Computed properties of RbScC2S6 (R-3)

This crystal was built from RbAlC2O6 (R-3; itself a constructed crystal) by replacing Al by Sc, then replacing O by S.

We optimised the atoms and lattice with plane-wave r2SCAN in our DFT code, keeping the symmetry. We then ran the hybrid HSE06 (Quantum ESPRESSO) on the result. For comparison we relaxed it with PBEsol (our DFT code) and the machine-learned potential MACE-MPA-0.

Computing times, on virtual CPUs of a shared AMD EPYC server
Method | k-points | One run
r2SCAN (our DFT code) | 6×6×6 | 57 s on 1 CPU
PBEsol (our DFT code) | 6×6×6 | 31 s on 1 CPU
r2SCAN+D3(BJ)-ATM (our DFT code) | 6×6×6 | 46 s on 2 CPUs
mBEEF (VASP) | 6×6×6 | not given
HSE06 (Quantum ESPRESSO) | 3×3×3 | not given
HSE12s (our DFT code) | 3×3×3 | 36 s on 1 CPU
MACE-MPA-0 | n/a | under 1 s on 1 CPU
One run is the wall time to compute the 10-atom cell from scratch, at fixed geometry with those k-points, plus any analysis of its bands, orbitals and charges, which differs between methods.

The HSE06 k-mesh misses a band edge, which was reached by a step of 0.26 eV along the r2SCAN bands. The formation energy's elemental references include diamond-cubic C and the S8 molecule.

The crystal is trigonal (R-3). Its primitive cell in extended XYZ format, in Å:
10
Lattice="2.9908 5.1802 0 -2.9908 5.1802 0 0 -3.4535 8.1427" pbc="T T T"
C 0 6.907 2.605
C 0 0 5.538
S -0.828 5.408 2.557
S 0.828 1.499 5.586
S 2.107 3.193 2.557
S -2.107 3.713 5.586
S -1.279 1.759 2.557
S 1.279 5.148 5.586
Sc 0 3.453 4.071
Rb 0 0 0

Rb has 6 S at 3.36 Å; Sc has 6 S at 2.61 Å; C has 3 S at 1.71 Å.

Band gap (eV): r2SCAN gives 1.24, HSE06 gives 1.97, PBEsol gives 0.96
Formation energy (eV/atom): r2SCAN gives −0.587, PBEsol gives −0.461, MACE-MPA-0 gives −0.439
Volume per atom (Å³): r2SCAN gives 25.23, PBEsol gives 24.41, MACE-MPA-0 gives 24.59
Bulk modulus (GPa): PBEsol gives 26, MACE-MPA-0 gives 27
Harmonic-mean hole mass (m_e): PBEsol gives 1.20
Mean electronic permittivity: r2SCAN gives 4.76

In r2SCAN the gap is indirect; the valence edge is mainly S p; the conduction edge is mainly C p and Sc d.

At 0 K, r2SCAN finds a vibration that is very soft or unstable.